Relaxed structures from a DFT study of CH3CH2CHC adsorbed on Al-terminated γ-TiAl(110)

They can include metastable forms and reference structures, such as a clean host or a free molecule. Learned potentials proposed many of the starting structures, and made any amorphous part.

A slab (Al48C4H6Ti36), relaxed in rev-vdW-DF2 with the first 48 atoms held:
94
Lattice="12.1905 0 0 -4.0635 11.2331 0 0 0 25" pbc="T T F"
Al 0 1.404 6
Al 4.064 1.404 6
Al 8.127 1.404 6
Al 0 4.212 6
Al 4.064 4.212 6
Al 8.127 4.212 6
Al 0 7.021 6
Al 4.064 7.021 6
Al 8.127 7.021 6
Al 0 9.829 6
Al 4.064 9.829 6
Al 8.127 9.829 6
Ti 2.032 0 7.404
Ti 6.095 0 7.404
Ti 10.159 0 7.404
Ti 2.032 2.808 7.404
Ti 6.095 2.808 7.404
Ti 10.159 2.808 7.404
Ti -2.032 5.617 7.404
Ti 2.032 5.617 7.404
Ti 6.095 5.617 7.404
Ti -2.032 8.425 7.404
Ti 2.032 8.425 7.404
Ti 6.095 8.425 7.404
Al 0 1.404 8.808
Al 4.064 1.404 8.808
Al 8.127 1.404 8.808
Al 0 4.212 8.808
Al 4.064 4.212 8.808
Al 8.127 4.212 8.808
Al 0 7.021 8.808
Al 4.064 7.021 8.808
Al 8.127 7.021 8.808
Al 0 9.829 8.808
Al 4.064 9.829 8.808
Al 8.127 9.829 8.808
Ti 2.032 0 10.212
Ti 6.095 0 10.212
Ti 10.159 0 10.212
Ti 2.032 2.808 10.212
Ti 6.095 2.808 10.212
Ti 10.159 2.808 10.212
Ti -2.032 5.617 10.212
Ti 2.032 5.617 10.212
Ti 6.095 5.617 10.212
Ti -2.032 8.425 10.212
Ti 2.032 8.425 10.212
Ti 6.095 8.425 10.212
Al -0.002 1.409 11.629
Al 4.065 1.404 11.631
Al 8.126 1.392 11.636
Al 0.001 4.213 11.635
Al 4.063 4.21 11.629
Al 8.123 4.214 11.628
Al -0.001 7.016 11.629
Al 4.063 7.033 11.636
Al 8.128 7.019 11.623
Al 0.011 9.829 11.632
Al 4.065 9.829 11.649
Al 8.111 9.833 11.632
Ti 2.041 2.806 13.043
Ti 6.108 2.798 13.037
Ti 10.135 2.81 13.035
Ti 2.052 5.622 13.042
Ti 6.078 5.621 13.028
Ti 10.149 5.622 13.048
Ti -2.021 8.445 13.049
Ti 10.18 0.001 13.074
Ti 2.005 8.428 13.066
Ti 6.119 8.427 13.065
Ti -2.025 11.196 13.1
Ti 2.016 11.228 13.069
Al -0.027 1.44 14.334
Al 8.105 6.991 14.331
Al 4.088 1.43 14.353
Al 8.127 1.393 14.36
Al 0.006 4.213 14.353
Al 4.065 4.212 14.363
Al 8.117 4.213 14.361
Al 0.006 6.997 14.354
Al 4.068 7.034 14.359
Al 0.029 9.824 14.425
Al 4.08 9.826 14.369
Al 8.02 9.828 14.601
C -2.07 9.946 14.702
C -2.623 9.765 16.039
H -2.536 8.761 16.488
H 1.367 0.616 16.584
C -2.557 10.869 17.08
H -1.533 10.9 17.507
H 7.589 10.741 17.813
C -3.573 10.692 18.206
H -3.452 9.715 18.698
H 0.602 0.239 18.972

A slab (Al48C4H6Ti36), relaxed in rev-vdW-DF2 with the first 48 atoms held:
94
Lattice="12.1905 0 0 -4.0635 11.2331 0 0 0 25" pbc="T T F"
Al 0 1.404 6
Al 4.064 1.404 6
Al 8.127 1.404 6
Al 0 4.212 6
Al 4.064 4.212 6
Al 8.127 4.212 6
Al 0 7.021 6
Al 4.064 7.021 6
Al 8.127 7.021 6
Al 0 9.829 6
Al 4.064 9.829 6
Al 8.127 9.829 6
Ti 2.032 0 7.404
Ti 6.095 0 7.404
Ti 10.159 0 7.404
Ti 2.032 2.808 7.404
Ti 6.095 2.808 7.404
Ti 10.159 2.808 7.404
Ti -2.032 5.617 7.404
Ti 2.032 5.617 7.404
Ti 6.095 5.617 7.404
Ti -2.032 8.425 7.404
Ti 2.032 8.425 7.404
Ti 6.095 8.425 7.404
Al 0 1.404 8.808
Al 4.064 1.404 8.808
Al 8.127 1.404 8.808
Al 0 4.212 8.808
Al 4.064 4.212 8.808
Al 8.127 4.212 8.808
Al 0 7.021 8.808
Al 4.064 7.021 8.808
Al 8.127 7.021 8.808
Al 0 9.829 8.808
Al 4.064 9.829 8.808
Al 8.127 9.829 8.808
Ti 2.032 0 10.212
Ti 6.095 0 10.212
Ti 10.159 0 10.212
Ti 2.032 2.808 10.212
Ti 6.095 2.808 10.212
Ti 10.159 2.808 10.212
Ti -2.032 5.617 10.212
Ti 2.032 5.617 10.212
Ti 6.095 5.617 10.212
Ti -2.032 8.425 10.212
Ti 2.032 8.425 10.212
Ti 6.095 8.425 10.212
Al 0 1.415 11.637
Al 4.062 1.405 11.627
Al 8.13 1.398 11.631
Al 0.001 4.212 11.649
Al 4.048 4.211 11.632
Al 8.138 4.21 11.632
Al -0.003 7.008 11.635
Al 4.065 7.027 11.624
Al 8.125 7.02 11.629
Al -0.004 9.831 11.627
Al 4.063 9.831 11.635
Al 8.128 9.826 11.63
Ti 2.018 0.004 13.031
Ti 6.087 0.003 13.039
Ti 10.181 0.002 13.046
Ti -2.019 8.413 13.037
Ti 2.006 8.424 13.029
Ti 2.054 2.811 13.076
Ti 6.106 2.846 13.097
Ti 10.139 2.807 13.068
Ti 2.056 5.617 13.062
Ti 6.103 5.597 13.051
Ti 10.134 5.609 13.069
Ti 6.1 8.419 13.051
Al 4.036 1.378 14.336
Al 4.044 7.057 14.329
Al 0.005 1.415 14.36
Al 8.148 1.367 14.352
Al 0.017 4.214 14.369
Al 8.155 4.213 14.425
Al 0 7.007 14.358
Al 8.135 7.035 14.357
Al -0.002 9.828 14.361
Al 4.054 9.83 14.354
Al 8.137 9.825 14.364
Al 3.956 4.219 14.603
C 6.057 4.093 14.702
C 5.506 4.271 16.04
H 5.591 5.276 16.488
H 5.431 2.188 16.587
C 5.578 3.168 17.08
H 6.607 3.133 17.496
H 3.542 3.305 17.834
C 4.574 3.349 18.216
H 4.705 4.325 18.707
H 4.691 2.568 18.981

A slab (Al48C4H6Ti36), relaxed in rev-vdW-DF2 with the first 48 atoms held:
94
Lattice="12.1905 0 0 -4.0635 11.2331 0 0 0 25" pbc="T T F"
Al 0 1.404 6
Al 4.064 1.404 6
Al 8.127 1.404 6
Al 0 4.212 6
Al 4.064 4.212 6
Al 8.127 4.212 6
Al 0 7.021 6
Al 4.064 7.021 6
Al 8.127 7.021 6
Al 0 9.829 6
Al 4.064 9.829 6
Al 8.127 9.829 6
Ti 2.032 0 7.404
Ti 6.095 0 7.404
Ti 10.159 0 7.404
Ti 2.032 2.808 7.404
Ti 6.095 2.808 7.404
Ti 10.159 2.808 7.404
Ti -2.032 5.617 7.404
Ti 2.032 5.617 7.404
Ti 6.095 5.617 7.404
Ti -2.032 8.425 7.404
Ti 2.032 8.425 7.404
Ti 6.095 8.425 7.404
Al 0 1.404 8.808
Al 4.064 1.404 8.808
Al 8.127 1.404 8.808
Al 0 4.212 8.808
Al 4.064 4.212 8.808
Al 8.127 4.212 8.808
Al 0 7.021 8.808
Al 4.064 7.021 8.808
Al 8.127 7.021 8.808
Al 0 9.829 8.808
Al 4.064 9.829 8.808
Al 8.127 9.829 8.808
Ti 2.032 0 10.212
Ti 6.095 0 10.212
Ti 10.159 0 10.212
Ti 2.032 2.808 10.212
Ti 6.095 2.808 10.212
Ti 10.159 2.808 10.212
Ti -2.032 5.617 10.212
Ti 2.032 5.617 10.212
Ti 6.095 5.617 10.212
Ti -2.032 8.425 10.212
Ti 2.032 8.425 10.212
Ti 6.095 8.425 10.212
Al 0.001 1.404 11.649
Al 4.048 1.409 11.632
Al 8.137 1.405 11.63
Al -0.001 4.201 11.636
Al 4.062 4.217 11.63
Al 8.128 4.213 11.63
Al -0.003 7.023 11.628
Al 4.064 7.021 11.636
Al 8.127 7.018 11.629
Al 0.001 9.828 11.622
Al 4.062 9.825 11.629
Al 8.126 9.841 11.636
Ti 6.107 0.021 13.047
Ti -2.018 5.607 13.037
Ti 2.009 5.618 13.036
Ti 6.103 5.614 13.045
Ti -2.049 8.431 13.028
Ti 2.022 8.431 13.048
Ti 6.115 8.431 13.042
Ti 2.056 0.004 13.066
Ti 10.13 0.004 13.067
Ti 2.054 2.809 13.075
Ti 6.103 2.77 13.108
Ti 10.14 2.804 13.069
Al 4.035 4.248 14.337
Al 8.152 4.242 14.347
Al -0.021 9.8 14.33
Al 0.016 1.402 14.369
Al 8.156 1.398 14.424
Al -0.001 4.201 14.36
Al -0.009 7.022 14.361
Al 4.069 7.023 14.354
Al 8.128 7.023 14.363
Al 4.069 9.807 14.354
Al 8.131 9.843 14.359
Al 3.959 1.406 14.6
C 6.058 1.529 14.713
C 5.498 1.318 16.044
H 5.595 0.305 16.471
H 5.37 3.386 16.652
C 5.572 2.4 17.111
H 7.744 2.655 17.093
C 6.935 2.439 17.812
H 4.782 2.227 17.861
H 7.162 1.473 18.289
H 6.965 3.219 18.588

A slab (Al48C4H6Ti36), relaxed in rev-vdW-DF2 with the first 48 atoms held:
94
Lattice="12.1905 0 0 -4.0635 11.2331 0 0 0 25" pbc="T T F"
Al 0 1.404 6
Al 4.064 1.404 6
Al 8.127 1.404 6
Al 0 4.212 6
Al 4.064 4.212 6
Al 8.127 4.212 6
Al 0 7.021 6
Al 4.064 7.021 6
Al 8.127 7.021 6
Al 0 9.829 6
Al 4.064 9.829 6
Al 8.127 9.829 6
Ti 2.032 0 7.404
Ti 6.095 0 7.404
Ti 10.159 0 7.404
Ti 2.032 2.808 7.404
Ti 6.095 2.808 7.404
Ti 10.159 2.808 7.404
Ti -2.032 5.617 7.404
Ti 2.032 5.617 7.404
Ti 6.095 5.617 7.404
Ti -2.032 8.425 7.404
Ti 2.032 8.425 7.404
Ti 6.095 8.425 7.404
Al 0 1.404 8.808
Al 4.064 1.404 8.808
Al 8.127 1.404 8.808
Al 0 4.212 8.808
Al 4.064 4.212 8.808
Al 8.127 4.212 8.808
Al 0 7.021 8.808
Al 4.064 7.021 8.808
Al 8.127 7.021 8.808
Al 0 9.829 8.808
Al 4.064 9.829 8.808
Al 8.127 9.829 8.808
Ti 2.032 0 10.212
Ti 6.095 0 10.212
Ti 10.159 0 10.212
Ti 2.032 2.808 10.212
Ti 6.095 2.808 10.212
Ti 10.159 2.808 10.212
Ti -2.032 5.617 10.212
Ti 2.032 5.617 10.212
Ti 6.095 5.617 10.212
Ti -2.032 8.425 10.212
Ti 2.032 8.425 10.212
Ti 6.095 8.425 10.212
Al 0.001 1.403 11.635
Al 4.063 1.402 11.628
Al 8.124 1.407 11.628
Al -0.002 4.211 11.629
Al 4.063 4.226 11.635
Al 8.127 4.211 11.619
Al 0.009 7.023 11.634
Al 4.066 7.021 11.649
Al 8.113 7.027 11.632
Al 0.001 9.827 11.631
Al 4.064 9.818 11.636
Al 8.125 9.831 11.624
Ti 10.137 0 13.037
Ti 2.051 2.815 13.037
Ti 6.074 2.814 13.026
Ti 10.151 2.815 13.047
Ti -2.025 5.634 13.035
Ti -2.022 11.229 13.036
Ti 2.045 11.226 13.034
Ti 2.006 5.623 13.066
Ti 6.122 5.623 13.068
Ti -2.026 8.38 13.135
Ti 2.018 8.421 13.067
Ti 6.115 8.425 13.076
Al 0.006 4.195 14.349
Al 8.099 4.178 14.32
Al 0.038 9.862 14.349
Al 8.094 9.862 14.325
Al 0.009 1.403 14.35
Al 4.061 1.406 14.361
Al 8.118 1.406 14.357
Al 4.066 4.227 14.358
Al 0.035 7.02 14.428
Al 4.08 7.019 14.371
Al 4.063 9.82 14.359
Al 8.016 7.035 14.635
C -2.074 7.186 14.739
C 9.58 6.792 16.04
H 9.68 5.72 16.284
H -2.371 9.658 16.507
H 8.217 9.136 17.107
C -2.414 7.626 17.308
C -2.885 9.075 17.286
H -1.333 7.609 17.561
H 9.271 7.092 18.129
H -2.684 9.566 18.251

A slab (Al48C4H6Ti36), relaxed in rev-vdW-DF2 with the first 48 atoms held:
94
Lattice="12.1905 0 0 -4.0635 11.2331 0 0 0 25" pbc="T T F"
Al 0 1.404 6
Al 4.064 1.404 6
Al 8.127 1.404 6
Al 0 4.212 6
Al 4.064 4.212 6
Al 8.127 4.212 6
Al 0 7.021 6
Al 4.064 7.021 6
Al 8.127 7.021 6
Al 0 9.829 6
Al 4.064 9.829 6
Al 8.127 9.829 6
Ti 2.032 0 7.404
Ti 6.095 0 7.404
Ti 10.159 0 7.404
Ti 2.032 2.808 7.404
Ti 6.095 2.808 7.404
Ti 10.159 2.808 7.404
Ti -2.032 5.617 7.404
Ti 2.032 5.617 7.404
Ti 6.095 5.617 7.404
Ti -2.032 8.425 7.404
Ti 2.032 8.425 7.404
Ti 6.095 8.425 7.404
Al 0 1.404 8.808
Al 4.064 1.404 8.808
Al 8.127 1.404 8.808
Al 0 4.212 8.808
Al 4.064 4.212 8.808
Al 8.127 4.212 8.808
Al 0 7.021 8.808
Al 4.064 7.021 8.808
Al 8.127 7.021 8.808
Al 0 9.829 8.808
Al 4.064 9.829 8.808
Al 8.127 9.829 8.808
Ti 2.032 0 10.212
Ti 6.095 0 10.212
Ti 10.159 0 10.212
Ti 2.032 2.808 10.212
Ti 6.095 2.808 10.212
Ti 10.159 2.808 10.212
Ti -2.032 5.617 10.212
Ti 2.032 5.617 10.212
Ti 6.095 5.617 10.212
Ti -2.032 8.425 10.212
Ti 2.032 8.425 10.212
Ti 6.095 8.425 10.212
Al 0.006 1.414 11.634
Al 4.058 1.409 11.639
Al 8.126 1.406 11.629
Al 0.004 4.218 11.62
Al 8.129 4.21 11.639
Al 0.001 7.03 11.63
Al 4.061 7.012 11.634
Al 8.132 7.009 11.629
Al -0.002 9.833 11.639
Al 4.065 9.82 11.629
Al 8.13 9.838 11.625
Al 4.053 4.217 11.652
Ti 2.021 0.021 13.044
Ti 10.146 0.001 13.023
Ti -2.064 8.43 13.037
Ti 6.132 8.413 13.024
Ti 2.06 11.23 13.046
Ti 6.101 2.798 13.07
Ti 10.162 2.795 13.051
Ti 2.006 2.863 13.137
Ti -2.008 5.618 13.059
Ti 6.101 5.608 13.063
Ti 2.036 8.415 13.053
Ti 2.008 5.654 13.183
Al 4.102 1.368 14.349
Al -0.05 7.071 14.345
Al 4.14 7.063 14.324
Al -0.041 1.362 14.356
Al 8.138 1.398 14.359
Al -0.109 4.149 14.373
Al 4.149 4.176 14.412
Al 8.143 4.209 14.362
Al 8.135 7.009 14.357
Al -0.018 9.835 14.355
Al 4.082 9.819 14.358
Al 8.122 9.836 14.359
C 2.063 4.113 14.8
C 1.684 4.92 15.872
H 0.625 4.858 16.251
H 3.553 5.669 16.639
H 1.967 7.613 16.834
C 2.515 5.511 16.987
C 1.952 6.803 17.579
H 2.574 4.741 17.783
H 0.909 6.664 17.907
H 2.538 7.122 18.453
